Relaxed structures: Y4Ru3Rh

In Y4Ru3Rh, one Ru atom in 12 (site 2 of 3) was replaced by Co or Ag. All runs used one cell of 32 atoms, in which the atoms and the lattice relaxed.

Y4Ru3Rh (P4/mmm), relaxed in HSE06:
{"group": "P4/mmm", "cell": {"a": 4.789, "c": 6.78}, "sites": [["Rh", "1d", 0.5, 0.5, 0.5], ["Ru", "1a", 0, 0, 0], ["Ru", "1b", 0, 0, 0.5], ["Ru", "1c", 0.5, 0.5, 0], ["Y", "4i", 0, 0.5, 0.2478]]}

Co substituting for Ru (site 2 of 3) in Y4Ru3Rh (P4/mmm), 1 in 12, relaxed in r2SCAN:
{"group": "I4/mmm", "cell": {"a": 9.602, "c": 13.562}, "sites": [["Co", "2b", 0, 0, 0.5], ["Rh", "8h", 0.2496, 0.2496, 0.5], ["Ru", "2a", 0, 0, 0], ["Ru", "4c", 0, 0.5, 0], ["Ru", "4d", 0, 0.5, 0.25], ["Ru", "4e", 0, 0, 0.2512], ["Ru", "8f", 0.25, 0.25, 0.25], ["Y", "16n", 0, 0.2499, 0.3743], ["Y", "16n", 0, 0.25, 0.126]]}

Co substituting for Ru (site 2 of 3) in Y4Ru3Rh (P4/mmm), 1 in 12, relaxed in PBEsol:
{"group": "I4/mmm", "cell": {"a": 9.499, "c": 13.417}, "sites": [["Co", "2b", 0, 0, 0.5], ["Rh", "8h", 0.25, 0.25, 0.5], ["Ru", "2a", 0, 0, 0], ["Ru", "4c", 0, 0.5, 0], ["Ru", "4d", 0, 0.5, 0.25], ["Ru", "4e", 0, 0, 0.2508], ["Ru", "8f", 0.25, 0.25, 0.25], ["Y", "16n", 0, 0.2496, 0.3745], ["Y", "16n", 0, 0.2501, 0.126]]}

Co substituting for Ru (site 2 of 3) in Y4Ru3Rh (P4/mmm), 1 in 12, relaxed in HSE06:
{"group": "I4/mmm", "cell": {"a": 9.577, "c": 13.534}, "sites": [["Co", "2a", 0, 0, 0], ["Rh", "8h", 0.2494, 0.2494, 0], ["Ru", "2b", 0, 0, 0.5], ["Ru", "4c", 0, 0.5, 0], ["Ru", "4d", 0, 0.5, 0.25], ["Ru", "4e", 0, 0, 0.2486], ["Ru", "8f", 0.25, 0.25, 0.25], ["Y", "16n", 0, 0.2499, 0.3739], ["Y", "16n", 0, 0.2503, 0.1261]]}

Ag substituting for Ru (site 2 of 3) in Y4Ru3Rh (P4/mmm), 1 in 12, relaxed in r2SCAN:
{"group": "I4/mmm", "cell": {"a": 9.652, "c": 13.618}, "sites": [["Ag", "2a", 0, 0, 0], ["Rh", "8h", 0.2497, 0.2497, 0], ["Ru", "2b", 0, 0, 0.5], ["Ru", "4c", 0, 0.5, 0], ["Ru", "4d", 0, 0.5, 0.25], ["Ru", "4e", 0, 0, 0.2488], ["Ru", "8f", 0.25, 0.25, 0.25], ["Y", "16n", 0, 0.2482, 0.3749], ["Y", "16n", 0, 0.256, 0.1289]]}

Ag substituting for Ru (site 2 of 3) in Y4Ru3Rh (P4/mmm), 1 in 12, relaxed in PBEsol:
{"group": "I4/mmm", "cell": {"a": 9.547, "c": 13.477}, "sites": [["Ag", "2a", 0, 0, 0], ["Rh", "8h", 0.2496, 0.2496, 0], ["Ru", "2b", 0, 0, 0.5], ["Ru", "4c", 0, 0.5, 0], ["Ru", "4d", 0, 0.5, 0.25], ["Ru", "4e", 0, 0, 0.2488], ["Ru", "8f", 0.25, 0.25, 0.25], ["Y", "16n", 0, 0.2483, 0.375], ["Y", "16n", 0, 0.2557, 0.1287]]}

Ag substituting for Ru (site 2 of 3) in Y4Ru3Rh (P4/mmm), 1 in 12, relaxed in HSE06:
{"group": "I4/mmm", "cell": {"a": 9.631, "c": 13.587}, "sites": [["Ag", "2a", 0, 0, 0], ["Rh", "8h", 0.25, 0.25, 0.5], ["Ru", "2b", 0, 0, 0.5], ["Ru", "4c", 0, 0.5, 0], ["Ru", "4d", 0, 0.5, 0.25], ["Ru", "4e", 0, 0, 0.2489], ["Ru", "8f", 0.25, 0.25, 0.25], ["Y", "16n", 0, 0.248, 0.3748], ["Y", "16n", 0, 0.2566, 0.1293]]}
